Relaxed structures: Fm-3m Al(111) on Fd-3m YNi2(111)

13 cells of Al(111) on 4 of YNi2(111), with [4-1-3] along [10-1]; the film is strained by −1.0% and −1.0% in the plane and +1.0% along its normal. The learned potential PET-MAD placed the film on the substrate, for up to three pairs of terminations. DFT then relaxed up to 6 Å on each side of the interface, with the rest of the substrate held and the rest of the film rigid, and the same atoms of each slab alone.

The interface (Al78Ni48Y24), relaxed in r2SCAN+rVV10:
150
Lattice="10.0423 0 0 -5.0211 8.6969 0 0 0 38.4" pbc="T T F"
Y 0.013 2.9 6.578
Y 5.034 2.9 6.578
Y -2.498 7.248 6.578
Y 2.523 7.248 6.578
Ni 1.253 0.721 8.094
Ni 3.764 0.725 8.094
Ni 6.274 0.721 8.094
Ni 8.786 0.725 8.094
Ni 2.513 2.896 8.095
Ni 7.534 2.896 8.095
Ni -1.257 5.069 8.094
Ni 1.254 5.073 8.094
Ni 3.764 5.069 8.094
Ni 6.275 5.073 8.094
Ni 0.002 7.244 8.095
Ni 5.023 7.244 8.095
Y 0.001 2.898 9.622
Y 5.023 2.898 9.622
Y -2.509 7.246 9.622
Y 2.512 7.246 9.622
Ni 2.511 1.449 10.117
Ni 7.532 1.449 10.117
Ni 0 5.798 10.117
Ni 5.021 5.798 10.117
Y 2.51 4.346 10.628
Y 7.531 4.346 10.628
Y -0.001 8.695 10.628
Y 5.021 8.695 10.628
Ni 2.511 0 12.153
Ni 7.532 0 12.153
Ni -1.255 2.174 12.153
Ni 1.255 2.174 12.153
Ni 3.766 2.174 12.153
Ni 6.276 2.174 12.153
Ni 0 4.348 12.153
Ni 5.021 4.348 12.153
Ni -3.766 6.523 12.153
Ni -1.255 6.523 12.153
Ni 1.255 6.523 12.153
Ni 3.766 6.523 12.153
Y 2.544 4.392 13.666
Y 7.491 4.38 13.65
Y 5.007 8.626 13.675
Y -0.004 8.684 13.719
Ni 0.016 2.896 14.202
Ni 5.022 2.894 14.164
Ni -2.52 7.248 14.189
Ni 2.512 7.269 14.218
Y 2.472 1.48 14.658
Y 7.556 1.469 14.692
Y 0.028 5.761 14.762
Y 4.983 5.778 15.027
Ni 3.703 3.601 16.123
Ni -2.378 5.735 16.1
Ni 4.939 1.452 16.22
Ni -1.23 3.595 16.212
Ni 6.336 3.594 16.151
Ni 2.454 5.838 16.236
Ni 1.192 7.944 16.246
Ni -3.772 8.047 16.165
Ni -1.312 7.952 16.231
Ni -0.026 1.447 16.259
Ni 1.237 3.65 16.332
Ni 3.769 8.008 16.27
Y 7.219 1.192 17.808
Y 2.441 1.488 17.774
Y 0.102 5.959 18.009
Al 5.012 3.274 18.075
Ni 2.929 4.568 18.232
Y 6.28 6.23 18.166
Al -0.258 2.79 18.32
Ni 7.619 3.935 18.295
Ni 4.695 0.082 18.355
Al 3.137 6.974 18.364
Ni 9.895 0.172 18.478
Al 1.608 3.957 20.115
Al -1.798 7.809 20.124
Al 4.174 1.722 20.22
Al 4.24 4.831 20.208
Al 1.037 8.271 20.24
Al 6.621 3.041 20.285
Al -1.447 4.856 20.321
Al 8.496 0.769 20.407
Al 1.106 1.27 20.383
Al 5.207 7.442 20.485
Al 2.262 2.46 22.541
Al 4.925 3.123 22.503
Al 0.271 4.454 22.514
Al 5.698 5.768 22.539
Al 4.19 0.388 22.564
Al 6.836 1.125 22.557
Al -0.469 1.8 22.644
Al 7.641 3.798 22.646
Al 2.958 5.115 22.568
Al -1.635 6.454 22.576
Al 1.058 7.078 22.613
Al 3.723 7.788 22.645
Al -3.529 8.461 22.63
Al -0.078 0.24 24.923
Al 2.625 0.909 24.923
Al 5.329 1.578 24.923
Al 8.033 2.247 24.923
Al 0.694 2.916 24.923
Al 3.398 3.585 24.923
Al 6.102 4.254 24.923
Al -1.237 4.923 24.923
Al 1.467 5.591 24.923
Al 4.17 6.261 24.923
Al -3.168 6.929 24.923
Al -0.465 7.599 24.923
Al 2.239 8.268 24.923
Al 5.715 0.017 27.242
Al 8.419 0.686 27.242
Al 1.08 1.355 27.242
Al 3.784 2.024 27.242
Al 6.488 2.693 27.242
Al -0.851 3.362 27.242
Al 1.853 4.031 27.242
Al 4.557 4.699 27.242
Al -2.782 5.369 27.242
Al -0.078 6.037 27.242
Al 2.625 6.707 27.242
Al 5.329 7.376 27.242
Al -2.01 8.044 27.242
Al 4.176 0.463 29.554
Al 6.88 1.132 29.554
Al -0.459 1.801 29.554
Al 2.245 2.47 29.554
Al 4.948 3.139 29.554
Al 7.652 3.808 29.554
Al 0.313 4.477 29.554
Al 3.017 5.146 29.554
Al 5.721 5.815 29.554
Al -1.618 6.484 29.554
Al 1.086 7.153 29.554
Al 3.79 7.822 29.554
Al -3.549 8.491 29.554
Al -0.068 0.235 31.886
Al 2.636 0.904 31.886
Al 5.339 1.573 31.886
Al 8.043 2.242 31.886
Al 0.704 2.911 31.886
Al 3.408 3.58 31.886
Al 6.112 4.249 31.886
Al -1.227 4.918 31.886
Al 1.477 5.587 31.886
Al 4.181 6.256 31.886
Al -3.158 6.925 31.886
Al -0.454 7.594 31.886
Al 2.249 8.263 31.886

The strained slab of Fm-3m Al(111) alone (Al78), relaxed in r2SCAN+rVV10:
78
Lattice="10.0423 0 0 -5.0211 8.6969 0 0 0 25.6" pbc="T T F"
Al 8.388 0.653 7.016
Al 1.05 1.322 7.016
Al 3.753 1.991 7.016
Al 6.457 2.66 7.016
Al -0.882 3.329 7.016
Al 1.822 3.998 7.016
Al 4.526 4.667 7.016
Al -2.813 5.336 7.016
Al -0.109 6.005 7.016
Al 2.595 6.674 7.016
Al 5.298 7.343 7.016
Al -2.04 8.012 7.016
Al 0.663 8.681 7.016
Al 4.146 0.447 9.354
Al 6.85 1.116 9.354
Al -0.489 1.785 9.354
Al 2.215 2.454 9.354
Al 4.919 3.123 9.354
Al 7.623 3.792 9.354
Al 0.284 4.461 9.354
Al 2.988 5.13 9.354
Al 5.691 5.799 9.354
Al -1.647 6.468 9.354
Al 1.056 7.137 9.354
Al 3.76 7.806 9.354
Al -3.578 8.475 9.354
Al -0.106 0.233 11.64
Al 2.598 0.902 11.64
Al 5.302 1.571 11.64
Al 8.005 2.24 11.64
Al 0.667 2.909 11.64
Al 3.371 3.578 11.64
Al 6.074 4.247 11.64
Al -1.264 4.916 11.64
Al 1.439 5.585 11.64
Al 4.143 6.254 11.64
Al -3.196 6.923 11.64
Al -0.492 7.592 11.64
Al 2.212 8.261 11.64
Al 5.688 0.01 13.959
Al 8.392 0.679 13.959
Al 1.053 1.348 13.959
Al 3.757 2.017 13.959
Al 6.46 2.686 13.959
Al -0.878 3.355 13.959
Al 1.825 4.024 13.959
Al 4.529 4.693 13.959
Al -2.809 5.362 13.959
Al -0.106 6.031 13.959
Al 2.598 6.7 13.959
Al 5.302 7.369 13.959
Al -2.037 8.038 13.959
Al 4.149 0.457 16.271
Al 6.852 1.126 16.271
Al -0.486 1.795 16.271
Al 2.217 2.464 16.271
Al 4.921 3.133 16.271
Al 7.625 3.802 16.271
Al 0.286 4.471 16.271
Al 2.99 5.14 16.271
Al 5.694 5.809 16.271
Al -1.645 6.478 16.271
Al 1.059 7.147 16.271
Al 3.762 7.816 16.271
Al -3.576 8.485 16.271
Al -0.096 0.229 18.604
Al 2.608 0.898 18.604
Al 5.312 1.567 18.604
Al 8.016 2.236 18.604
Al 0.677 2.905 18.604
Al 3.381 3.574 18.604
Al 6.084 4.243 18.604
Al -1.254 4.912 18.604
Al 1.449 5.581 18.604
Al 4.153 6.25 18.604
Al -3.185 6.919 18.604
Al -0.482 7.588 18.604
Al 2.222 8.257 18.604

The interface (Al78Ni48Y24), relaxed in r2SCAN+rVV10:
150
Lattice="10.0423 0 0 -5.0211 8.6969 0 0 0 40.32" pbc="T T F"
Ni 0.004 0.003 7.407
Ni 5.025 0.003 7.407
Ni -2.506 4.351 7.407
Ni 2.515 4.351 7.407
Y 0.005 2.894 7.49
Y 5.026 2.894 7.49
Y -2.506 7.242 7.49
Y 2.515 7.242 7.49
Ni 1.272 0.734 9.235
Ni 3.747 0.733 9.233
Ni 6.293 0.734 9.235
Ni 8.768 0.733 9.233
Ni 2.511 2.877 9.233
Ni 7.532 2.877 9.233
Ni -1.238 5.082 9.235
Ni 1.237 5.082 9.233
Ni 3.783 5.082 9.235
Ni 6.258 5.082 9.233
Ni 0.001 7.226 9.233
Ni 5.022 7.226 9.233
Y 0 2.897 10.688
Y 5.021 2.897 10.688
Y -2.511 7.245 10.688
Y 2.511 7.245 10.688
Ni 2.51 1.449 11.265
Ni 7.532 1.449 11.265
Ni 0 5.797 11.265
Ni 5.021 5.797 11.265
Y 2.51 4.345 11.73
Y 7.531 4.345 11.73
Y 0 8.694 11.73
Y 5.021 8.694 11.73
Ni 2.511 0 13.28
Ni 7.532 0 13.28
Ni -1.255 2.174 13.28
Ni 1.255 2.174 13.28
Ni 3.766 2.174 13.28
Ni 6.276 2.174 13.28
Ni 0 4.348 13.28
Ni 5.021 4.348 13.28
Ni -3.766 6.523 13.28
Ni -1.255 6.523 13.28
Ni 1.255 6.523 13.28
Ni 3.766 6.523 13.28
Y 2.56 4.352 14.791
Y 7.484 4.39 14.77
Y -4.966 8.659 14.799
Y -0.041 8.681 14.814
Ni 2.535 7.275 15.25
Ni 0.039 2.907 15.309
Ni 5.003 2.857 15.312
Ni -2.514 7.243 15.303
Y 7.556 1.419 15.789
Y 2.52 1.479 16.037
Y -0.04 5.813 16.016
Y 5.048 5.824 16.251
Ni 2.432 5.759 17.085
Ni 6.293 3.495 17.215
Ni -1.283 3.581 17.218
Ni 1.327 7.956 17.282
Ni 3.713 8.036 17.318
Ni -3.752 8.077 17.298
Ni 5.028 1.426 17.39
Ni -0.002 1.543 17.39
Ni 3.81 3.644 17.423
Ni 1.254 3.66 17.359
Ni -2.502 5.764 17.362
Ni -1.286 7.968 17.354
Y 7.51 1.627 18.956
Al 6.206 4.747 19.176
Al -2.66 7.27 19.215
Y 2.781 1.879 19.347
Al 0.103 8.253 19.251
Al -4.971 8.676 19.281
Y -0.506 4.935 19.368
Y 3.162 6.107 19.419
Al -0.209 2.149 21.04
Al 5.53 1.4 21.279
Al 4.562 3.99 21.269
Al 5.626 6.706 21.301
Al 7.415 3.541 21.353
Al 1.767 4.025 21.418
Al 3.287 8.486 21.389
Al 1.03 6.795 21.503
Al -1.541 7.893 21.474
Al 7.995 1.656 23.493
Al 0.66 2.337 23.625
Al 3.334 2.983 23.596
Al -1.283 4.317 23.606
Al 4.112 5.671 23.562
Al 4.917 8.367 23.619
Al 2.553 0.346 23.692
Al 6.02 3.635 23.678
Al -3.189 6.322 23.665
Al -0.509 6.962 23.743
Al 5.249 0.942 23.804
Al 1.4 5.036 23.801
Al 2.213 7.683 23.759
Al 6.819 0.509 26.032
Al -0.52 1.178 26.032
Al 2.184 1.847 26.032
Al 4.887 2.516 26.032
Al 7.591 3.185 26.032
Al 0.252 3.854 26.032
Al 2.956 4.523 26.032
Al 5.66 5.192 26.032
Al -1.679 5.861 26.032
Al 1.025 6.53 26.032
Al 3.728 7.199 26.032
Al -3.61 7.868 26.032
Al -0.906 8.537 26.032
Al 8.363 0.063 28.351
Al 1.025 0.732 28.351
Al 3.729 1.401 28.351
Al 6.432 2.07 28.351
Al -0.906 2.739 28.351
Al 1.797 3.408 28.351
Al 4.501 4.077 28.351
Al 7.205 4.746 28.351
Al -0.134 5.415 28.351
Al 2.57 6.084 28.351
Al 5.273 6.753 28.351
Al -2.065 7.422 28.351
Al 0.639 8.091 28.351
Al 2.573 0.281 30.663
Al 5.277 0.95 30.663
Al 7.981 1.619 30.663
Al 0.642 2.288 30.663
Al 3.346 2.957 30.663
Al 6.049 3.626 30.663
Al -1.289 4.295 30.663
Al 1.415 4.964 30.663
Al 4.118 5.633 30.663
Al -3.22 6.302 30.663
Al -0.517 6.971 30.663
Al 2.187 7.64 30.663
Al 4.891 8.309 30.663
Al 6.82 0.498 32.995
Al -0.519 1.167 32.995
Al 2.185 1.835 32.995
Al 4.888 2.505 32.995
Al 7.592 3.174 32.995
Al 0.254 3.842 32.995
Al 2.957 4.511 32.995
Al 5.661 5.181 32.995
Al -1.678 5.85 32.995
Al 1.026 6.519 32.995
Al 3.73 7.187 32.995
Al -3.609 7.856 32.995
Al -0.905 8.525 32.995

The interface (Al78Ni48Y24), relaxed in r2SCAN+rVV10:
150
Lattice="10.0423 0 0 -5.0211 8.6969 0 0 0 38.4" pbc="T T F"
Ni 1.246 0.717 6.835
Ni 3.77 0.719 6.834
Ni 6.267 0.717 6.835
Ni 8.791 0.719 6.834
Ni 2.508 2.905 6.834
Ni 7.529 2.905 6.834
Ni -1.264 5.066 6.835
Ni 1.26 5.067 6.834
Ni 3.757 5.066 6.835
Ni 6.281 5.067 6.834
Ni -0.003 7.254 6.834
Ni 5.019 7.254 6.834
Y -0.001 2.897 7.897
Y 5.021 2.897 7.897
Y -2.511 7.245 7.897
Y 2.51 7.245 7.897
Ni 2.51 1.448 8.775
Ni 7.531 1.448 8.775
Ni -0.001 5.796 8.775
Ni 5.02 5.796 8.775
Y 2.51 4.346 9.221
Y 7.531 4.346 9.221
Y -0.001 8.695 9.221
Y 5.02 8.695 9.221
Ni -1.246 2.18 10.755
Ni 1.243 2.181 10.756
Ni 3.775 2.18 10.755
Ni 6.264 2.181 10.756
Ni -0.001 4.334 10.756
Ni 5.021 4.334 10.756
Ni -3.757 6.529 10.755
Ni -1.268 6.529 10.756
Ni 1.265 6.529 10.755
Ni 3.753 6.529 10.756
Ni -2.511 8.683 10.756
Ni 2.51 8.683 10.756
Y -2.51 4.351 12.309
Y 2.511 4.376 12.287
Y 0.015 8.686 12.289
Y 4.997 8.689 12.288
Ni -0.027 2.926 12.786
Ni 5.053 2.91 12.785
Ni -2.524 7.216 12.787
Ni 2.507 7.252 12.776
Y 2.505 1.454 13.183
Y 7.528 1.457 13.329
Y -0.006 5.801 13.333
Y 5.022 5.797 13.328
Ni 5.048 1.449 14.809
Ni 0.008 1.502 14.789
Ni 3.797 3.592 14.787
Ni 1.244 3.656 14.81
Ni 2.491 5.826 14.825
Ni -3.791 7.949 14.81
Ni 3.748 7.948 14.83
Ni -1.303 7.962 14.79
Ni 1.285 7.981 14.83
Ni 6.3 3.599 14.933
Ni -1.243 3.668 14.933
Ni -2.55 5.793 14.938
Y 2.508 1.441 16.152
Y 7.739 1.54 16.429
Y 4.983 5.585 16.426
Y -0.169 5.945 16.437
Ni 10.008 0.039 16.709
Ni 2.562 4.361 16.708
Ni -0.013 8.654 16.709
Ni -2.512 4.357 17.346
Y 5.013 2.577 17.498
Y 0.292 3.079 17.501
Y 2.512 7.256 17.48
Y -2.802 7.411 17.511
Al -0.245 0.491 19.026
Al 3.015 4.33 19.03
Al -0.289 8.283 19.031
Al 7.841 2.791 19.402
Al 6.027 4.858 19.398
Al -1.322 5.407 19.416
Al 2.512 1.455 19.564
Al 7.166 0.214 20.07
Al 1.243 6.1 20.058
Al 4.149 6.745 20.054
Al 5.118 2.235 20.329
Al 0.539 3.305 20.335
Al -3.111 7.512 20.343
Al 7.539 4.332 21.848
Al 2.895 5.643 22.337
Al 0.966 7.694 22.344
Al 3.69 8.348 22.344
Al 1.319 0.393 22.389
Al 4.009 0.91 22.354
Al 6.786 1.678 22.392
Al 2.219 2.986 22.371
Al 0.17 5 22.396
Al 5.612 6.307 22.39
Al -0.635 2.325 22.463
Al 4.86 3.709 22.484
Al -1.702 6.951 22.469
Al 5.594 0.509 24.736
Al 8.297 1.178 24.736
Al 0.959 1.847 24.736
Al 3.662 2.516 24.736
Al 6.366 3.185 24.736
Al -0.973 3.854 24.736
Al 1.731 4.523 24.736
Al 4.435 5.192 24.736
Al -2.904 5.861 24.736
Al -0.2 6.53 24.736
Al 2.504 7.199 24.736
Al 5.207 7.868 24.736
Al -2.131 8.537 24.736
Al 7.139 0.063 27.055
Al -0.2 0.732 27.055
Al 2.504 1.401 27.055
Al 5.207 2.07 27.055
Al 7.911 2.739 27.055
Al 0.572 3.408 27.055
Al 3.276 4.077 27.055
Al 5.98 4.746 27.055
Al -1.359 5.415 27.055
Al 1.345 6.084 27.055
Al 4.049 6.753 27.055
Al -3.29 7.422 27.055
Al -0.586 8.091 27.055
Al 1.348 0.281 29.367
Al 4.052 0.95 29.367
Al 6.756 1.619 29.367
Al -0.583 2.288 29.367
Al 2.121 2.957 29.367
Al 4.825 3.626 29.367
Al 7.528 4.295 29.367
Al 0.19 4.964 29.367
Al 2.893 5.633 29.367
Al 5.597 6.302 29.367
Al -1.742 6.971 29.367
Al 0.962 7.64 29.367
Al 3.666 8.309 29.367
Al 5.595 0.498 31.7
Al 8.298 1.167 31.7
Al 0.96 1.836 31.7
Al 3.663 2.505 31.7
Al 6.367 3.174 31.7
Al -0.971 3.843 31.7
Al 1.732 4.512 31.7
Al 4.436 5.181 31.7
Al -2.903 5.85 31.7
Al -0.199 6.519 31.7
Al 2.505 7.188 31.7
Al 5.208 7.857 31.7
Al -2.13 8.525 31.7
